Relaxed structures from a DFT study of interstitial Cl at the 90° Shockley partial in Ge (Fd-3m)

They can include metastable forms and reference structures, such as a clean host or a free molecule. Learned potentials proposed many of the starting structures, and made any amorphous part.

The defect in the dipole's cell (ClGe576, charge -1), relaxed in r2SCAN:
577
Lattice="19.6782 -19.7375 0.0104 21.9969 19.7375 -0.0297 0 0 16.0607" pbc="T T T"
Ge 20.506 -16.854 0.018
Ge 22.787 -16.017 0.015
Ge 15.74 -13.556 0.01
Ge 22.694 -13.56 0.012
Ge 18.056 -12.731 0.014
Ge 24.973 -12.695 0.01
Ge 18.022 -10.265 0.011
Ge 24.944 -10.254 0.007
Ge 20.343 -9.449 0.011
Ge 20.372 -6.987 0.012
Ge 27.263 -7.001 -0.001
Ge 15.731 -6.153 0.003
Ge 22.695 -6.165 0.009
Ge 29.572 -6.206 0.021
Ge 8.613 -6.137 0.001
Ge 29.6 -3.764 0.017
Ge 36.316 -3.792 -0.014
Ge 15.832 -3.685 0.003
Ge 22.801 -3.703 0.012
Ge 3.827 -2.873 0.017
Ge 18.203 -2.878 0.006
Ge 25.133 -2.88 0.002
Ge 18.526 -0.427 0.012
Ge 1.134 0.418 0.039
Ge 20.861 0.418 -0.003
Ge 7.674 2.919 -0.006
Ge 21.153 2.869 -0.003
Ge 14.359 3.018 0.015
Ge 23.498 3.703 -0.007
Ge 37.838 3.715 -0.008
Ge 16.661 3.762 0.002
Ge 16.723 6.197 0.007
Ge 23.613 6.164 -0.009
Ge 19.029 7.003 -0.002
Ge 25.953 6.98 -0.011
Ge 19.05 9.45 0.003
Ge 12.158 9.457 -0.009
Ge 25.985 9.45 -0.013
Ge 14.456 10.259 0.033
Ge 21.352 10.282 -0.009
Ge 28.314 10.276 -0.006
Ge 21.317 12.739 -0.009
Ge 28.289 12.751 -0.017
Ge 16.718 13.509 -0.01
Ge 23.62 13.566 -0.015
Ge 23.523 16.027 -0.013
Ge 18.89 16.838 -0.011
Ge 31.904 -2.99 0.139
Ge 3.498 -0.411 0.084
Ge 7.951 0.452 0.068
Ge 14.429 12.695 0.073
Ge 13.925 0.64 0.273
Ge 32.54 -0.642 0.452
Ge 11.605 0.649 1.299
Ge 34.784 -0.606 1.702
Ge 30.962 0.62 1.726
Ge 11.043 3.001 1.838
Ge 12.197 -6.076 1.941
Ge 12.233 -3.573 1.868
Ge 31.689 2.984 1.949
Ge 8.717 7.068 1.938
Ge 17.042 -16.855 2.024
Ge 19.337 -16.016 2.026
Ge 19.231 -13.559 2.02
Ge 26.125 -13.526 2.001
Ge 14.516 -12.772 2.015
Ge 21.533 -12.735 2.018
Ge 14.509 -10.28 2.005
Ge 21.497 -10.279 2.014
Ge 28.376 -10.249 1.986
Ge 16.844 -9.452 2.021
Ge 30.69 -9.494 2.008
Ge 9.841 -9.428 2.017
Ge 23.799 -9.447 2.017
Ge 30.678 -7.073 2.019
Ge 16.877 -6.975 2.022
Ge 23.823 -6.998 2.016
Ge 9.845 -6.921 2.004
Ge 19.22 -6.165 2.022
Ge 26.133 -6.185 2.01
Ge 5.031 -3.684 2.028
Ge 19.326 -3.7 2.023
Ge 26.223 -3.735 2.012
Ge 28.544 -2.962 2.047
Ge 35.21 -2.995 2.011
Ge 21.673 -2.872 2.016
Ge 7.352 -2.824 2.038
Ge 14.676 -2.813 1.99
Ge 28.78 -0.506 1.965
Ge 21.975 -0.42 2
Ge 17.493 0.424 2.039
Ge 24.351 0.409 1.952
Ge 39.359 0.419 1.997
Ge 4.267 2.888 2.014
Ge 17.722 2.879 2.013
Ge 24.659 2.863 1.986
Ge 34.19 3.574 1.964
Ge 20.043 3.704 2.008
Ge 27.052 3.656 1.976
Ge 6.512 3.77 1.98
Ge 13.272 3.897 1.995
Ge 27.133 6.138 1.984
Ge 34.176 6.088 1.976
Ge 20.15 6.16 2.004
Ge 13.3 6.301 2.011
Ge 29.492 6.94 2.015
Ge 15.609 7.032 2.014
Ge 22.469 6.995 1.999
Ge 29.507 9.443 1.999
Ge 15.613 9.459 2.028
Ge 22.502 9.457 1.999
Ge 17.904 10.28 2.008
Ge 24.823 10.282 1.995
Ge 17.865 12.723 2.008
Ge 24.797 12.749 1.994
Ge 20.151 13.557 1.999
Ge 27.115 13.586 1.994
Ge 20.047 16.008 1.995
Ge 22.326 16.849 1.992
Ge 22.011 19.31 2.005
Ge 32.957 -6.255 2.119
Ge 15.181 -0.385 2.082
Ge 4.674 0.439 2.087
Ge 32.94 -3.817 2.174
Ge 7.087 -0.353 2.193
Ge 11.746 -0.357 3.602
Cl 32.119 0.393 3.735
Ge 35.733 0.346 3.847
Ge 11.127 -2.762 3.906
Ge 38.159 -0.439 3.947
Ge 9.889 3.854 3.86
Ge 9.873 6.276 3.922
Ge 20.512 -16.851 4.032
Ge 22.791 -16.011 4.032
Ge 15.721 -13.585 4.018
Ge 22.688 -13.562 4.025
Ge 18.043 -12.752 4.026
Ge 24.975 -12.732 4.019
Ge 11.008 -10.298 4.018
Ge 18.017 -10.284 4.022
Ge 24.933 -10.291 4.019
Ge 20.339 -9.463 4.023
Ge 27.225 -9.477 4.004
Ge 13.335 -9.425 4.007
Ge 27.219 -7.052 4.019
Ge 20.372 -7 4.022
Ge 13.351 -6.921 3.981
Ge 29.53 -6.328 4.03
Ge 22.692 -6.169 4.023
Ge 8.681 -6.053 4.023
Ge 15.712 -6.128 4.028
Ge 36.326 -3.768 4.045
Ge 22.797 -3.711 4.017
Ge 15.787 -3.648 4.034
Ge 8.67 -3.532 4.015
Ge 3.797 -2.881 4.025
Ge 18.181 -2.864 4.033
Ge 25.122 -2.89 4.017
Ge 3.475 -0.419 4.032
Ge 25.389 -0.434 3.989
Ge 1.147 0.426 4.011
Ge 20.871 0.415 4.036
Ge 27.716 0.402 3.955
Ge 28.179 2.834 4.016
Ge 35.463 2.823 3.97
Ge 14.297 2.908 3.977
Ge 21.167 2.869 4.01
Ge 7.624 3.016 4.013
Ge 16.608 3.711 4.015
Ge 23.515 3.7 3.997
Ge 37.794 3.681 3.989
Ge 30.657 6.078 4.047
Ge 16.702 6.163 4.017
Ge 23.625 6.166 3.999
Ge 33.005 6.931 4.001
Ge 19.011 6.983 4.008
Ge 25.969 6.982 3.993
Ge 12.16 7.07 4.015
Ge 19.039 9.434 4.008
Ge 12.151 9.488 4.026
Ge 26.004 9.462 3.995
Ge 14.464 10.244 4.041
Ge 21.341 10.271 4.007
Ge 28.339 10.303 4.002
Ge 21.307 12.728 4.004
Ge 28.337 12.796 3.994
Ge 16.716 13.525 4.024
Ge 23.608 13.556 3.999
Ge 23.501 16.013 3.996
Ge 18.894 16.851 4.002
Ge 29.531 -3.925 4.062
Ge 18.5 -0.412 4.086
Ge 14.038 0.448 4.059
Ge 30.615 3.568 4.118
Ge 14.448 12.667 4.081
Ge 31.778 -3.109 4.275
Ge 8.055 0.629 4.296
Ge 10.364 0.64 5.336
Ge 31.21 -0.969 5.423
Ge 28.793 -0.654 5.868
Ge 39.348 0.41 5.947
Ge 10.924 2.981 5.867
Ge 17.013 -16.865 6.031
Ge 19.317 -16.03 6.037
Ge 19.22 -13.57 6.036
Ge 26.121 -13.514 6.041
Ge 14.546 -12.75 6.028
Ge 21.525 -12.746 6.035
Ge 14.521 -10.269 6.012
Ge 21.486 -10.29 6.034
Ge 28.38 -10.266 6.007
Ge 16.855 -9.451 6.028
Ge 23.788 -9.466 6.028
Ge 30.681 -9.474 6.045
Ge 9.837 -9.441 6.028
Ge 16.885 -6.981 6.024
Ge 23.802 -7.021 6.034
Ge 9.844 -6.935 6.025
Ge 19.227 -6.17 6.029
Ge 26.106 -6.225 6.031
Ge 12.191 -6.087 6.005
Ge 26.138 -3.793 6.043
Ge 5.015 -3.704 6.018
Ge 19.337 -3.709 6.026
Ge 12.218 -3.586 5.977
Ge 28.434 -3.055 6.048
Ge 21.683 -2.877 6.028
Ge 35.177 -2.941 6.049
Ge 7.317 -2.82 6.012
Ge 34.883 -0.481 5.992
Ge 21.988 -0.427 6.03
Ge 24.323 0.421 6.009
Ge 4.272 2.899 6.026
Ge 17.707 2.871 6.023
Ge 24.638 2.873 6.012
Ge 34.304 3.646 6.03
Ge 13.234 3.741 5.994
Ge 20.038 3.698 6.014
Ge 27.01 3.684 6.011
Ge 6.521 3.791 6.041
Ge 34.22 6.13 6.01
Ge 13.269 6.186 6.005
Ge 20.146 6.158 6.014
Ge 27.117 6.155 6.009
Ge 8.73 7.041 5.958
Ge 15.575 6.987 6.025
Ge 22.469 6.985 6.008
Ge 29.472 6.96 6.028
Ge 15.595 9.427 6.044
Ge 22.501 9.447 6.009
Ge 29.5 9.451 6.011
Ge 17.896 10.245 6.016
Ge 24.822 10.269 6.004
Ge 17.871 12.687 6.014
Ge 24.791 12.735 6.001
Ge 20.149 13.555 6.011
Ge 27.107 13.569 5.999
Ge 20.056 16.012 6.008
Ge 22.336 16.853 6.005
Ge 22.038 19.32 5.981
Ge 30.675 -7.055 6.061
Ge 32.987 -6.323 6.122
Ge 14.629 -2.814 6.067
Ge 6.807 -0.383 6.122
Ge 4.505 0.433 6.062
Ge 17.32 0.428 6.094
Ge 32.982 -3.913 6.214
Ge 14.895 -0.347 6.198
Ge 31.973 2.775 6.155
Ge 32.688 0.403 6.762
Ge 10.227 -0.388 7.612
Ge 10.848 -2.799 7.91
Ge 27.865 0.362 7.932
Ge 36.051 0.365 7.949
Ge 9.89 3.839 7.909
Ge 20.508 -16.855 8.043
Ge 22.788 -16.017 8.042
Ge 15.732 -13.569 8.043
Ge 22.695 -13.561 8.041
Ge 18.05 -12.739 8.046
Ge 24.974 -12.695 8.04
Ge 11.006 -10.295 8.038
Ge 18.017 -10.272 8.042
Ge 24.945 -10.254 8.038
Ge 13.342 -9.452 8.022
Ge 20.339 -9.453 8.042
Ge 27.247 -9.438 8.015
Ge 13.374 -6.964 7.996
Ge 20.366 -6.991 8.043
Ge 27.265 -6.999 8.037
Ge 15.727 -6.157 8.033
Ge 22.689 -6.168 8.043
Ge 8.612 -6.139 8.03
Ge 36.337 -3.814 8.024
Ge 8.525 -3.663 8.021
Ge 15.829 -3.688 8.033
Ge 22.786 -3.706 8.047
Ge 3.826 -2.872 8.041
Ge 18.201 -2.879 8.034
Ge 25.112 -2.881 8.047
Ge 18.524 -0.427 8.037
Ge 25.468 -0.432 7.986
Ge 38.356 -0.442 7.995
Ge 20.859 0.417 8.018
Ge 28.193 2.825 7.993
Ge 35.528 2.807 8.036
Ge 7.673 2.917 8.023
Ge 21.153 2.869 8.024
Ge 14.358 3.018 8.043
Ge 23.499 3.702 8.022
Ge 37.828 3.702 8.029
Ge 16.661 3.763 8.029
Ge 30.645 6.095 8.031
Ge 16.723 6.198 8.033
Ge 23.613 6.163 8.019
Ge 9.865 6.259 7.966
Ge 32.996 6.935 8.016
Ge 12.165 7.03 8.01
Ge 19.028 7.004 8.023
Ge 25.954 6.976 8.019
Ge 12.16 9.449 8.023
Ge 25.984 9.447 8.016
Ge 19.049 9.451 8.027
Ge 21.351 10.281 8.017
Ge 28.315 10.268 8.02
Ge 21.317 12.737 8.016
Ge 28.289 12.745 8.01
Ge 16.729 13.491 8.021
Ge 23.62 13.566 8.01
Ge 23.522 16.026 8.011
Ge 18.903 16.829 8.02
Ge 29.576 -6.201 8.063
Ge 29.61 -3.755 8.084
Ge 3.501 -0.41 8.106
Ge 1.139 0.417 8.056
Ge 7.95 0.451 8.097
Ge 30.603 3.595 8.069
Ge 14.465 10.228 8.065
Ge 14.449 12.653 8.114
Ge 31.933 -2.993 8.236
Ge 13.925 0.64 8.3
Ge 32.556 -0.686 8.936
Ge 11.605 0.648 9.329
Ge 34.876 -0.656 9.828
Ge 12.232 -3.573 9.898
Ge 11.043 2.999 9.868
Ge 19.236 -13.557 10.049
Ge 26.125 -13.528 10.031
Ge 14.507 -12.788 10.049
Ge 21.537 -12.733 10.047
Ge 14.503 -10.293 10.037
Ge 21.5 -10.277 10.045
Ge 28.376 -10.254 10.017
Ge 30.69 -9.504 10.039
Ge 9.837 -9.428 10.046
Ge 23.802 -9.444 10.048
Ge 23.825 -6.995 10.047
Ge 9.843 -6.921 10.033
Ge 26.133 -6.178 10.043
Ge 12.196 -6.077 9.97
Ge 26.221 -3.727 10.047
Ge 14.675 -2.813 10.02
Ge 28.787 -0.467 10.018
Ge 21.949 -0.419 10.031
Ge 24.311 0.413 9.991
Ge 39.399 0.42 10.015
Ge 4.267 2.887 10.043
Ge 17.72 2.881 10.042
Ge 24.647 2.864 10.022
Ge 34.175 3.532 10.027
Ge 20.041 3.705 10.036
Ge 27.039 3.656 10.023
Ge 6.511 3.768 10.009
Ge 13.272 3.894 10.026
Ge 27.126 6.137 10.021
Ge 34.166 6.057 10.017
Ge 20.148 6.162 10.032
Ge 13.301 6.298 10.042
Ge 29.485 6.941 10.049
Ge 15.613 7.022 10.047
Ge 22.466 6.996 10.027
Ge 8.716 7.064 9.969
Ge 29.504 9.443 10.026
Ge 22.499 9.458 10.027
Ge 17.91 10.271 10.039
Ge 24.819 10.283 10.022
Ge 17.876 12.712 10.041
Ge 24.794 12.75 10.022
Ge 20.159 13.551 10.03
Ge 27.112 13.59 10.017
Ge 20.06 16.001 10.025
Ge 22.336 16.846 10.021
Ge 22.038 19.309 10.027
Ge 17.058 -16.856 10.05
Ge 19.348 -16.014 10.054
Ge 16.839 -9.459 10.052
Ge 30.684 -7.086 10.052
Ge 16.872 -6.981 10.053
Ge 19.215 -6.169 10.053
Ge 5.028 -3.681 10.054
Ge 19.317 -3.702 10.055
Ge 35.245 -3.054 10.061
Ge 21.661 -2.874 10.051
Ge 28.53 -2.923 10.092
Ge 7.351 -2.823 10.067
Ge 15.181 -0.384 10.11
Ge 4.672 0.438 10.114
Ge 17.493 0.425 10.067
Ge 31.709 2.766 10.127
Ge 15.62 9.444 10.065
Ge 32.977 -6.307 10.151
Ge 32.973 -3.887 10.228
Ge 7.085 -0.353 10.222
Ge 31.056 0.371 10.491
Ge 11.747 -0.357 11.633
Ge 11.127 -2.761 11.936
Ge 35.858 0.366 11.865
Ge 9.888 3.853 11.89
Ge 15.735 -13.577 12.047
Ge 24.978 -12.729 12.049
Ge 11.007 -10.292 12.046
Ge 24.938 -10.287 12.049
Ge 27.23 -9.47 12.032
Ge 13.335 -9.422 12.036
Ge 27.23 -7.044 12.046
Ge 13.35 -6.919 12.01
Ge 22.791 -3.712 12.049
Ge 8.668 -3.529 12.044
Ge 25.11 -2.886 12.047
Ge 25.346 -0.431 12.023
Ge 38.236 -0.44 11.972
Ge 1.156 0.427 12.043
Ge 27.659 0.383 11.994
Ge 35.512 2.832 11.997
Ge 14.298 2.908 12.009
Ge 21.159 2.871 12.042
Ge 7.623 3.015 12.044
Ge 16.609 3.71 12.048
Ge 23.504 3.704 12.03
Ge 37.827 3.694 12.017
Ge 23.618 6.17 12.03
Ge 9.873 6.274 11.952
Ge 33.001 6.939 12.029
Ge 19.012 6.982 12.041
Ge 25.96 6.989 12.023
Ge 12.161 7.066 12.046
Ge 19.041 9.432 12.043
Ge 25.999 9.469 12.024
Ge 21.342 10.27 12.039
Ge 28.331 10.322 12.019
Ge 21.309 12.726 12.038
Ge 28.332 12.81 12.018
Ge 23.61 13.556 12.031
Ge 23.504 16.013 12.029
Ge 18.913 16.841 12.034
Ge 20.519 -16.849 12.061
Ge 22.796 -16.009 12.062
Ge 22.692 -13.559 12.055
Ge 18.053 -12.746 12.055
Ge 18.022 -10.28 12.052
Ge 20.342 -9.46 12.053
Ge 20.372 -6.999 12.052
Ge 29.54 -6.312 12.052
Ge 22.69 -6.168 12.053
Ge 15.711 -6.127 12.058
Ge 8.679 -6.048 12.051
Ge 29.569 -3.908 12.067
Ge 36.354 -3.798 12.089
Ge 15.784 -3.646 12.065
Ge 3.798 -2.882 12.056
Ge 18.177 -2.863 12.066
Ge 3.48 -0.419 12.064
Ge 18.493 -0.411 12.119
Ge 14.039 0.448 12.09
Ge 20.86 0.417 12.072
Ge 28.164 2.815 12.055
Ge 30.646 6.103 12.081
Ge 16.704 6.161 12.053
Ge 12.155 9.483 12.057
Ge 14.471 10.229 12.078
Ge 14.461 12.647 12.12
Ge 16.731 13.503 12.063
Ge 31.799 -3.012 12.228
Ge 30.6 3.6 12.15
Ge 8.052 0.627 12.327
Ge 31.221 -0.66 12.743
Ge 10.362 0.639 13.367
Ge 28.916 -0.643 13.806
Ge 34.959 -0.456 13.941
Ge 10.924 2.98 13.898
Ge 14.529 -10.255 14.04
Ge 28.383 -10.263 14.034
Ge 12.192 -6.082 14.034
Ge 12.218 -3.582 14.008
Ge 28.472 -3.022 14.041
Ge 7.317 -2.819 14.044
Ge 24.308 0.425 14.045
Ge 39.375 0.416 13.986
Ge 24.63 2.877 14.042
Ge 13.234 3.74 14.026
Ge 20.035 3.698 14.048
Ge 26.998 3.693 14.034
Ge 34.331 3.684 14.034
Ge 13.269 6.185 14.038
Ge 20.145 6.158 14.048
Ge 27.111 6.166 14.036
Ge 34.238 6.159 14.029
Ge 8.732 7.044 13.987
Ge 22.468 6.986 14.042
Ge 29.448 7.023 14.028
Ge 22.501 9.448 14.043
Ge 29.488 9.494 14.029
Ge 24.821 10.272 14.037
Ge 24.791 12.738 14.034
Ge 20.151 13.554 14.047
Ge 27.106 13.572 14.031
Ge 20.061 16.012 14.047
Ge 22.341 16.852 14.041
Ge 22.054 19.32 14.02
Ge 17.03 -16.859 14.062
Ge 19.33 -16.024 14.067
Ge 19.228 -13.564 14.066
Ge 26.122 -13.513 14.071
Ge 14.561 -12.732 14.054
Ge 21.531 -12.741 14.065
Ge 21.492 -10.284 14.063
Ge 23.795 -9.459 14.057
Ge 30.684 -9.468 14.071
Ge 9.837 -9.428 14.053
Ge 16.861 -9.443 14.057
Ge 16.888 -6.974 14.054
Ge 23.812 -7.012 14.06
Ge 30.68 -7.049 14.08
Ge 9.844 -6.926 14.053
Ge 32.982 -6.28 14.124
Ge 19.229 -6.166 14.059
Ge 26.117 -6.208 14.054
Ge 26.172 -3.772 14.055
Ge 5.014 -3.702 14.052
Ge 19.338 -3.706 14.058
Ge 21.684 -2.876 14.061
Ge 35.177 -2.926 14.055
Ge 14.629 -2.813 14.099
Ge 21.979 -0.424 14.067
Ge 4.502 0.432 14.098
Ge 17.32 0.428 14.13
Ge 32.004 2.828 14.111
Ge 4.271 2.899 14.059
Ge 17.706 2.871 14.058
Ge 6.521 3.791 14.073
Ge 15.576 6.987 14.063
Ge 15.596 9.427 14.086
Ge 17.898 10.241 14.055
Ge 17.874 12.681 14.057
Ge 32.961 -3.862 14.179
Ge 6.805 -0.383 14.157
Ge 14.895 -0.346 14.231
Ge 32.691 0.416 14.314
Ge 10.228 -0.387 15.643
Ge 10.849 -2.798 15.942
Ge 27.92 0.35 15.894
Ge 36.044 0.398 15.941
Ge 9.891 3.841 15.939
Ge 13.349 -9.44 16.05
Ge 27.246 -9.439 16.043
Ge 13.378 -6.955 16.026
Ge 25.501 -0.433 15.991
Ge 38.345 -0.433 16.02
Ge 28.207 2.832 15.999
Ge 35.538 2.838 16.04
Ge 30.586 3.725 15.969
Ge 30.636 6.192 16.009
Ge 9.866 6.262 15.996
Ge 12.165 7.035 16.041
Ge 33.008 6.965 16.03
Ge 11.012 -10.274 16.063
Ge 8.526 -3.662 16.053
